Relaxed structures from a DFT study of the aqueous cleavage of the Si-H bond of Si-H on the dimer of a nine-atom cage cut from Si(100) and capped with H (a cluster model of silicon) by HF; 3 further explicit waters

They can include metastable forms and fragments. Learned potentials proposed many of the starting structures.

The reactants' complex (1 F, 21 H, 3 O and 9 Si atoms, singlet), relaxed in B3LYP-D4 in a continuum of water:
34
pbc="F F F"
Si 2.431 -2.25 -2.284
Si 2.762 -2.51 0.031
Si 0.774 -3.292 1.006
Si -0.666 -1.475 0.602
Si -1.321 -1.7 -1.645
Si 0.581 -0.872 -2.748
Si 0.824 1.169 -1.611
Si 0.731 0.445 0.627
H 0.301 1.487 1.594
Si 2.889 -0.396 1.047
F -1.379 3.585 2.913
O -1.199 3.945 0.529
O -2.987 1.333 2.488
O -2.933 2.036 -0.171
H 2.222 -3.588 -2.906
H 3.652 -1.656 -2.897
H 3.944 -3.379 0.293
H 0.264 -4.55 0.397
H 0.976 -3.524 2.463
H -1.808 -1.394 1.555
H -2.489 -0.826 -1.953
H -1.673 -3.101 -2.001
H 0.4 -0.722 -4.219
H -0.298 2.079 -1.965
H 2.105 1.864 -1.91
H 3.95 0.476 0.474
H 3.149 -0.553 2.506
H -1.818 3.26 0.145
H -1.288 3.778 1.913
H -1.552 4.807 0.257
H -2.394 2.052 2.787
H -2.519 0.512 2.705
H -2.643 1.322 -0.758
H -2.985 1.638 0.733

The products' complex (1 F, 21 H, 3 O and 9 Si atoms, singlet), relaxed in B3LYP-D4 in a continuum of water:
34
pbc="F F F"
Si 3.125 -1.1 1.368
Si 2.532 1.174 1.454
Si 0.922 1.515 3.132
Si -0.869 0.23 2.306
Si -0.317 -1.999 2.82
Si 1.234 -2.479 1.12
Si -0.013 -1.812 -0.762
Si -0.614 0.35 -0.056
H -3.83 -1.194 0.684
Si 1.249 1.736 -0.436
F -1.981 0.923 -0.799
O -0.247 0.573 -4.093
O -2.531 -0.822 -3.325
O -1.271 2.85 -2.892
H 3.842 -1.47 2.62
H 4.054 -1.326 0.226
H 3.746 2.024 1.603
H 1.357 1.061 4.48
H 0.57 2.959 3.208
H -2.212 0.664 2.772
H 0.242 -2.128 4.192
H -1.497 -2.899 2.7
H 1.641 -3.91 1.064
H 0.76 -1.797 -2.03
H -1.197 -2.698 -0.913
H 0.875 3.175 -0.378
H 1.911 1.452 -1.736
H -1.912 3.287 -3.474
H 0.545 0.3 -3.605
H -0.52 1.428 -3.683
H -1.81 2.432 -2.199
H -2.77 -0.368 -2.503
H -3.316 -1.752 0.742
H -1.697 -0.379 -3.606
